Relaxed structures: amorphous Si34Te53Se13

A learned potential made each cell by melting and quenching, and DFT then relaxed it at 0 K.

A cell of the glass, with its volume free (13 Se, 34 Si and 53 Te atoms), relaxed in r2SCAN+rVV10:
100
Lattice="15.2402 0 0 0 15.2402 0 0 0 15.2402" pbc="T T T"
Te 11.321 8.653 0.54
Si 8.772 8.795 0.474
Si 2.843 10.585 0.541
Te 5.67 3.834 0.771
Se 1.934 6.343 0.962
Te 15.147 2.337 1.129
Si 0.315 8.016 1.1
Se 7.328 7.284 1.441
Te 5.035 11.318 1.555
Te 8.682 10.978 1.919
Te 11.359 2.541 2.328
Te 13.788 6.66 2.308
Te 11.917 13.389 2.378
Te 1.548 9.741 2.514
Te 0.837 13.781 2.69
Si 0.845 5.716 2.916
Si 13.613 1.662 3.034
Si 6.616 3.038 2.963
Te 13.079 10.974 3.019
Te 7.115 0.557 3.097
Si 0.968 3.392 3.156
Te 3.072 2.045 3.297
Te 8.491 4.634 3.519
Si 13.827 14.599 3.499
Te 9.763 8.291 4.227
Si 8.276 10.455 4.405
Si 10.307 3.228 4.522
Si 4.915 3.291 4.52
Te 4.563 5.771 4.499
Si 11.506 10.247 4.837
Te 14.613 2.845 5.041
Se 0.864 6.793 4.961
Si 1.18 13.309 5.119
Te 5.931 10.248 5.363
Te 3.578 14.235 5.394
Si 7.441 0.799 5.599
Te 11.736 5.05 5.67
Te 9.854 11.975 5.692
Te 1.317 10.929 5.983
Te 14.171 14.187 5.978
Te 9.9 1.322 6.139
Si 2.686 6.051 6.144
Si 10.038 6.824 6.38
Si 5.16 12.525 6.428
Te 13.079 9.248 6.499
Te 5.898 2.473 6.699
Se 7.89 6.25 6.822
Te 7.243 13.897 7.017
Te 3.178 8.149 7.417
Te 2.253 4.059 7.654
Te 10.988 8.384 8.098
Si 1.818 11.798 8.337
Te 4.312 11.758 8.704
Se 0.828 13.831 8.79
Te 14.562 6.759 8.866
Se 5.548 5.157 8.981
Si 7.391 6.504 9.056
Te 12.33 12.205 9.055
Te 13.284 1.068 9.186
Te 8.377 2.3 9.212
Si 4.369 7.096 9.384
Si 1.17 5.284 9.614
Te 6.304 8.643 9.834
Se 11.925 4.511 10.132
Si 14.632 12.559 10.094
Te 0.742 10.428 10.162
Te 8.588 11.598 10.375
Se 9.04 6.05 10.529
Si 13.536 3.02 10.735
Si 13.121 6.306 10.94
Si 10.789 12.644 11.012
Te 4.512 2.739 11.145
Se 0.513 3.622 11.072
Si 7.085 2.722 11.2
Te 2.66 6.643 11.178
Si 12.61 0.142 11.441
Se 10.394 14.848 11.4
Te 11.902 8.455 11.505
Se 4.328 14.145 11.76
Si 7.839 4.797 12.077
Te 14.242 13.64 12.321
Te 4.636 10.589 12.587
Si 5.057 0.894 12.711
Si 8.903 11.259 12.871
Se 7.302 1.216 12.953
Te 12.896 2.091 12.995
Te 5.889 6.079 13.096
Se 11.177 11.621 13.051
Te 13.99 5.734 13.27
Te 8.031 8.97 13.334
Si 12.749 7.895 13.793
Si 3.83 13.671 13.948
Te 9.43 4.774 14.096
Te 3.646 8.684 14.29
Te 7.815 13.081 14.252
Te 14.666 9.435 14.459
Si 5.486 12.137 14.47
Te 1.686 12.426 14.453
Te 3.911 0.712 14.963
Si 7.274 5.568 15.126

A cell of the glass, with its volume free (13 Se, 34 Si and 53 Te atoms), relaxed in r2SCAN+rVV10:
100
Lattice="15.0765 0 0 0 15.0765 0 0 0 15.0765" pbc="T T T"
Si 13.367 3.825 0.419
Si 5.465 2.58 0.552
Te 12.4 6.336 0.604
Si 9.762 6.694 0.558
Te 7.485 12.661 0.855
Te 4.438 0.316 1.125
Si 11.807 2.161 1.104
Te 2.81 6.996 1.343
Se 5.281 9.784 1.262
Se 14.315 9.671 1.426
Si 9.303 10.773 1.439
Si 6.557 6.117 1.631
Te 0.492 3.687 1.655
Te 11.218 12.368 1.829
Se 9.98 3.221 1.963
Si 4.986 7.768 2.336
Se 8.659 6.561 2.544
Si 13.349 7.865 2.478
Te 13.01 0.571 2.583
Te 5.807 3.917 2.678
Si 6.478 11.051 2.717
Si 12.797 10.685 2.828
Te 1.75 13.705 2.8
Te 8.327 14.825 3.186
Se 8.419 10.054 3.404
Se 11.537 8.853 3.451
Si 14.328 2.489 3.585
Te 15.064 7.102 4.097
Se 2.15 9.975 4.284
Se 12.713 3.837 4.527
Si 1.151 12.013 4.585
Te 5.493 12.309 4.661
Te 4.339 1.13 4.799
Te 5.263 7.957 4.848
Te 13.716 11.806 4.908
Si 2.081 15.048 4.912
Te 2.233 4.55 5.114
Si 4.205 10.211 5.298
Te 9.205 4.053 5.364
Si 9.208 14.467 5.413
Si 13.789 5.554 5.621
Te 0.136 1.343 5.66
Se 11.162 0.478 6.046
Te 9.533 12.097 6.238
Si 3.826 3.06 6.384
Te 11.931 6.926 6.676
Te 1.95 13.201 6.664
Si 9.884 2.158 6.849
Te 7.603 0.914 6.918
Se 5.577 4.438 6.952
Te 0.566 5.213 7.318
Si 10.18 5.24 7.373
Te 3.785 9.909 7.795
Te 8.435 6.806 8.285
Se 3.426 2.174 8.472
Te 5.154 13.762 8.514
Si 8.952 12.513 8.635
Te 10.87 3.281 8.845
Te 13.771 10.178 8.771
Si 7.563 14.357 8.877
Si 4.762 3.966 9.069
Si 5.356 11.343 9.191
Te 7.724 10.52 9.554
Te 12.598 14.195 9.623
Te 13.656 6.167 9.913
Si 10.319 13.424 10.341
Te 3.36 5.607 10.403
Si 7.573 5.799 10.444
Si 13.761 12.107 10.429
Te 6.793 3.385 10.472
Si 14.141 8.564 10.699
Te 1.069 12.818 10.73
Te 5.784 7.488 10.758
Te 8.682 0.221 10.916
Te 1.419 3.436 10.994
Se 4.167 10.932 11.118
Te 9.73 5.84 11.816
Te 1.35 8.698 11.816
Si 14.873 5.069 11.883
Te 4.457 14.915 11.993
Si 12.721 11.397 12.434
Te 12.396 8.914 12.47
Te 10.361 12.237 12.545
Si 4.574 12.512 12.773
Te 13.162 3.556 12.989
Si 0.954 13.27 13.215
Te 6.676 11.37 13.493
Te 0.417 6.803 13.572
Te 0.853 0.59 13.943
Te 3.801 3.408 13.89
Si 3.331 0.927 14.007
Te 3.981 7.793 14.024
Te 10.848 1.046 14.141
Si 8.967 5.1 14.096
Te 6.551 6.029 14.184
Te 13.856 12.662 14.31
Te 2.768 11.968 14.423
Te 9.552 9.074 14.633
Se 7.349 1.66 14.659
Si 9.237 2.903 14.873

A cell of the glass, with its volume free (13 Se, 34 Si and 53 Te atoms), relaxed in r2SCAN+rVV10:
100
Lattice="15.4552 0 0 0 15.4552 0 0 0 15.4552" pbc="T T T"
Se 1.915 13.989 0.153
Si 10.324 4.551 0.42
Te 9.362 14.481 0.541
Si 13.494 2.526 0.646
Si 3.764 5.655 0.599
Si 0.186 12.57 0.661
Si 0.394 0.062 0.907
Te 1.463 6.741 0.963
Te 9.936 6.99 1.035
Te 6.618 11.358 1.019
Te 1.061 10.3 1.347
Se 15.126 3.62 1.887
Te 9.182 10.671 1.913
Te 11.879 1.3 2.118
Te 14.311 14 2.247
Si 1.087 1.898 2.261
Si 3.363 2.429 2.323
Si 10.374 3.34 2.416
Te 5.381 5.994 2.506
Si 9.274 13.098 2.672
Te 12.518 9.795 2.818
Te 4.515 0.314 2.923
Te 8.087 2.755 2.949
Si 10.364 6.52 3.489
Si 3.999 4.259 3.711
Se 11.706 4.701 3.758
Se 11.081 13.532 4.009
Te 7.45 13.865 4.241
Te 1.837 5.394 4.403
Si 11.43 8.367 4.544
Te 0.537 1.071 4.65
Te 6.59 10.043 4.599
Te 2.518 14.522 4.7
Te 8.3 6.019 4.843
Te 14.095 11.387 4.844
Te 2.992 11.002 4.9
Si 9.559 14.556 5.4
Se 9.951 1.353 5.663
Si 1.221 3.347 5.741
Si 8.092 8.353 5.731
Te 5.234 3.365 5.771
Se 10.017 9.593 5.87
Te 13.287 7.472 6.049
Si 4.764 9.81 6.274
Te 14.443 4.087 6.546
Te 4.517 7.35 6.737
Te 0.154 13.285 6.694
Si 14.03 9.754 6.8
Si 3.11 3.376 7.109
Si 1.786 11.472 7.075
Si 10.694 0.669 7.733
Te 9.8 13.787 7.794
Te 7.015 7.868 7.998
Te 0.792 9.341 7.979
Te 13.165 0.292 8.086
Te 2.619 1.2 8.44
Se 12.617 10.707 8.37
Si 13.54 2.724 8.465
Te 7.832 3.227 8.495
Se 11.646 4.009 8.519
Si 4.789 10.695 8.491
Se 3.243 12.379 8.585
Te 2.435 5.236 8.687
Te 10.08 7.46 8.95
Si 10.068 2.422 9.164
Te 6.975 11.721 9.185
Si 12.054 8.917 9.664
Si 1.695 3.175 9.964
Te 13.909 7.161 10.054
Te 4.205 8.829 10.135
Si 4.113 0.931 10.631
Te 6.552 0.552 10.655
Te 14.78 2.803 10.698
Te 7.482 5.218 10.737
Si 9.792 7.652 11.499
Se 3.181 14.515 11.512
Te 10.234 2.012 11.631
Si 6.307 12.08 11.562
Te 3.382 3.013 11.814
Te 11.198 9.761 11.844
Si 5.407 14.182 12.055
Si 9.27 4.276 12.294
Se 10.996 5.825 12.269
Si 14.746 7.432 12.407
Te 4.519 10.481 12.363
Te 7.571 7.701 12.499
Te 0.796 5.39 12.63
Te 1.215 9.197 12.751
Te 8.496 12.26 12.785
Si 2.09 7.054 14.019
Se 4.35 6.737 14.083
Se 14.276 11.96 14.339
Te 14.657 1.058 14.415
Te 5.424 14.498 14.547
Te 8.333 3.709 14.586
Te 12.524 4.282 14.614
Te 13.548 7.937 14.636
Si 15.133 9.901 14.748
Si 7.512 13.139 14.945
Te 3.749 3.194 15.422

A cell of the glass, with its volume free (13 Se, 34 Si and 53 Te atoms), relaxed in r2SCAN+rVV10:
100
Lattice="15.0938 0 0 0 15.0938 0 0 0 15.0938" pbc="T T T"
Te 1.46 6.02 0.068
Te 12.098 6.517 0.185
Te 7.752 0.382 0.279
Se 14.696 9.1 0.372
Te 10.234 14.299 0.352
Se 5.123 12.872 0.47
Se 1.605 13.14 0.485
Si 14.44 6.896 1.136
Te 3.691 2.728 1.548
Te 3.213 9.595 1.507
Te 14.823 2.659 1.614
Te 9.791 3.388 1.652
Si 5.823 4.168 1.697
Si 3.287 12.094 1.67
Si 1.71 4.269 1.853
Te 5.477 6.616 2.23
Te 12.562 0.119 3.115
Te 12.498 11.064 3.052
Te 5.749 14.653 3.166
Te 7.496 3.032 3.252
Si 14.388 6.008 3.403
Si 13.593 3.775 3.531
Te 0.058 14.37 3.572
Si 11.212 3.868 3.693
Te 9.101 9.645 3.939
Te 3.583 12.989 3.972
Te 1.701 5.535 4.066
Te 10.675 6.298 4.113
Te 6.679 10.839 4.46
Si 14.252 12.195 4.45
Te 1.124 10.63 4.562
Si 10.868 11.124 4.99
Te 13.066 7.19 5.197
Te 4.421 2.885 5.268
Si 12.439 1.071 5.457
Te 9.894 13.373 5.498
Te 10.332 2.441 5.596
Se 3.653 8.65 5.571
Te 5.967 0.548 5.689
Te 14.325 2.759 5.748
Se 6.732 7.142 6.089
Si 5.786 9.248 6.239
Si 13.466 12.382 6.649
Si 11.957 14.215 6.761
Si 1.783 11.203 6.976
Te 12.024 10.371 7.153
Se 0.788 7.473 7.29
Si 2.461 9.026 7.525
Te 3.945 12.455 7.451
Si 5.101 3.573 7.596
Te 7.588 3.936 7.81
Si 7.758 6.44 7.986
Se 10.011 6.826 7.98
Se 0.232 12.57 8.008
Se 3.718 5.275 8.24
Si 5.385 10.488 8.206
Te 8.633 14.916 8.647
Te 4.717 1.401 8.761
Se 7.49 11.084 8.937
Si 11.187 14.676 8.96
Te 0.899 2.69 9.078
Se 13.271 5.896 9.102
Si 15.059 7.284 9.412
Te 11.88 1.976 9.605
Te 3.921 8.915 9.573
Si 2.563 4.363 10.029
Si 7.477 13.119 10.058
Si 9.616 7.047 10.238
Te 7.108 7.204 10.302
Se 5.25 13.516 10.406
Te 14.519 9.474 10.534
Te 12.003 12.829 10.456
Si 14.151 2.23 10.784
Si 5.527 2.063 11.044
Te 1.591 6.439 11.108
Te 10.575 9.12 11.254
Si 12.763 5.849 11.357
Te 7.993 2.121 11.595
Te 10.383 5.104 11.621
Te 14.94 0.124 11.949
Si 12.841 8.193 11.948
Te 4.034 3.841 12.029
Si 5.298 0.004 12.064
Te 8.612 12.946 12.292
Si 12.69 14.188 12.492
Te 13.927 3.95 12.635
Te 3.4 11.071 12.608
Si 7.459 15.087 12.918
Se 3.303 0.025 13.14
Te 4.518 7.445 13.317
Te 11.323 0.939 13.569
Si 3.338 13.071 14.1
Si 12.783 8.731 14.249
Te 8.31 8.014 14.325
Si 4.538 9.684 14.41
Te 13.324 12.54 14.357
Te 6.826 4.239 14.459
Te 11.2 10.746 14.451
Si 6.307 6.654 14.933
Te 6.936 10.339 15.042

A cell of the glass, with its volume free (13 Se, 34 Si and 53 Te atoms), relaxed in r2SCAN+rVV10:
100
Lattice="15.2151 0 0 0 15.2151 0 0 0 15.2151" pbc="T T T"
Si 4.969 9.666 0.246
Se 3.197 6.459 0.373
Te 13.498 1.544 0.619
Te 7.97 6.852 0.631
Te 12.808 11.079 0.669
Si 8.724 13.894 0.668
Te 7.116 0.632 0.824
Si 2.672 1.545 0.86
Si 14.367 12.947 1.187
Si 3.578 4.421 1.37
Te 5.629 11.729 1.564
Te 1.255 3.414 1.741
Si 4.018 8.068 1.79
Te 1.54 12.57 1.844
Te 10.036 2.917 2.564
Te 3.846 0.331 2.804
Te 11.241 6.33 2.818
Si 8.526 0.904 2.915
Te 5.523 4.525 2.982
Si 7.684 7.775 2.971
Se 2.354 9.123 3.03
Te 9.599 13.818 3.011
Te 13.465 14.277 3.116
Si 5.487 7.034 3.342
Te 8.444 10.121 3.529
Si 0.583 13.616 3.93
Te 13.757 3.664 4.244
Si 9.339 6.847 4.316
Te 15.056 6.098 4.374
Te 1.878 0.46 4.709
Si 12.74 7.11 4.728
Si 9.386 3.184 4.974
Te 7.457 1.515 5.13
Te 12.32 9.584 5.072
Si 9.863 8.928 5.31
Si 2.919 8.951 5.257
Te 2.703 4.074 5.439
Se 0.303 11.84 5.417
Se 8.415 5.17 5.586
Te 4.495 7.077 5.7
Te 5.944 13.645 5.824
Te 3.913 11.41 6.004
Te 11.035 2.219 6.645
Si 12.86 3.971 6.561
Te 0.785 8.695 6.637
Te 10.236 13.351 6.744
Te 13.821 15.057 6.744
Te 12.066 6.317 7.029
Te 6.538 9.87 7.076
Si 15.079 12.98 7.366
Si 1.493 4.469 7.528
Te 9.162 9.124 7.731
Si 6.691 12.296 7.78
Te 14.595 3.278 8.267
Si 12.141 13.907 8.265
Te 4.887 2.491 8.376
Te 1.709 6.821 8.445
Si 3.392 11.901 8.543
Te 1.875 13.892 8.581
Si 8.653 13.165 8.684
Te 13.426 11.808 8.864
Te 8.696 3.885 8.965
Te 5.794 6.589 9.115
Te 7.805 0.292 9.216
Se 5.244 12.738 9.541
Te 2.647 3.46 9.605
Si 6.284 4.184 9.602
Se 2.657 10.078 9.751
Te 11.94 0.383 10.186
Te 11.921 4.929 10.655
Te 9.641 11.935 10.671
Si 9.523 0.557 11.013
Se 6.262 9.705 11.12
Si 9.491 4.521 11.237
Si 5.261 6.39 11.554
Si 4.012 9.618 11.602
Te 9.185 6.968 11.99
Te 5.778 4.013 12.086
Te 3.028 7.354 12.109
Se 15.121 5.759 12.249
Si 9.034 13.851 12.256
Si 6.828 7.854 12.413
Se 12.922 8.99 12.489
Te 0.075 12.045 12.643
Te 9.144 2.431 12.694
Si 13.184 4.669 12.83
Te 6.606 13.618 13.006
Te 13.226 2.23 13.119
Si 14.067 7.316 13.553
Te 3.486 10.888 13.76
Si 14.196 10.252 13.925
Te 2.005 0.124 14.077
Te 10.606 14.088 14.213
Te 14.541 14.48 14.268
Se 8.588 10.395 14.455
Se 12.58 5.918 14.632
Si 6.963 8.75 14.57
Se 0.306 8.546 14.782
Si 7.359 12.234 15.014
Se 4.302 2.822 15.062

A cell of the glass, with its volume free (13 Se, 34 Si and 53 Te atoms), relaxed in r2SCAN+rVV10:
100
Lattice="15.2015 0 0 0 15.2015 0 0 0 15.2015" pbc="T T T"
Si 14.772 5.651 0.186
Te 3.867 2.291 0.425
Te 14.47 8.145 0.401
Te 7.977 1.368 0.481
Te 13.224 1.322 0.792
Te 2.741 10.439 0.923
Se 10.824 13.952 1.01
Te 7.765 11.478 1.267
Si 10.274 11.767 1.333
Si 15.16 2.674 1.666
Te 1.484 14.601 1.932
Si 1.155 8.749 1.993
Te 10.134 3.345 2.136
Se 14.464 4.757 2.285
Si 10.607 8.423 2.39
Te 5.311 14.496 2.365
Se 2.366 6.904 2.595
Te 8.232 7.672 2.787
Si 11.829 1.601 2.892
Si 7.182 13 3.198
Si 10.95 14.657 3.157
Te 11.232 10.647 3.375
Te 1.062 1.545 3.626
Te 6.504 3.695 3.582
Te 1.973 12.535 3.728
Te 14.967 9.565 3.919
Te 11.842 6.847 3.961
Si 8.892 4.045 4.246
Se 12.766 13.739 4.216
Si 4.222 13.548 4.44
Si 9.441 6.295 4.514
Te 8.931 14.211 4.582
Si 2.834 7.544 4.754
Se 12.791 2.264 4.864
Te 5.364 7.53 5.037
Te 5.974 11.859 5.112
Te 3.143 4.027 5.391
Si 5.414 5.019 5.445
Te 2.023 9.821 5.529
Si 12.981 0.154 5.816
Te 3.785 0.396 5.942
Se 9.547 3.062 6.209
Si 2.222 6.121 6.491
Se 8.906 6.791 6.703
Se 0.183 5.147 6.838
Te 15.027 14.348 6.92
Si 8.506 4.668 7.493
Te 13.493 8.138 7.62
Te 11.387 0.188 7.791
Te 6.064 4.283 7.775
Te 12.023 11.512 8.028
Se 3.895 12.441 8.028
Te 6.981 14.897 8.094
Si 4.437 14.679 8.2
Te 3.222 7.433 8.296
Si 13.137 13.711 8.522
Si 14.721 6.24 8.741
Te 6.47 9.704 8.721
Te 0.794 11.092 8.918
Si 13.718 10.054 9.2
Te 1.186 1.764 9.313
Si 5.377 11.754 9.626
Te 9.426 4.168 9.789
Te 13.244 4.518 9.815
Si 3.107 0.269 10.09
Si 7.093 13.319 10.056
Te 9.905 8.192 10.186
Se 9.034 12.094 10.402
Te 1.177 6.781 10.581
Si 8.127 9.948 10.606
Te 5.997 6.477 10.865
Si 8.496 6.176 10.99
Si 0.48 12.425 11.022
Te 13.667 13.971 10.98
Se 6.49 1.877 11.281
Si 2.535 13.509 11.418
Si 1.253 3.159 11.452
Te 13.242 9.492 11.634
Si 4.241 1.594 11.688
Si 14.897 4.959 11.691
Se 3.472 3.746 11.756
Te 4.208 11.63 11.828
Si 7.222 14.963 11.793
Te 9.732 14.948 12.233
Te 0.192 10.734 12.895
Te 7.26 9.816 12.98
Te 0.52 1.479 13.186
Si 6.686 7.345 13.152
Te 9.526 2.147 13.536
Te 8.677 5.771 13.483
Te 13.17 4.884 13.612
Si 4.06 0.559 13.816
Te 2.521 13.759 13.998
Te 3.127 8.566 14.102
Te 6.327 14.563 14.186
Te 11.453 10.936 14.506
Se 1.664 5.154 14.578
Si 1.468 2.898 15.044
Te 10.568 8.391 15.036
Te 5.178 7.002 15.116
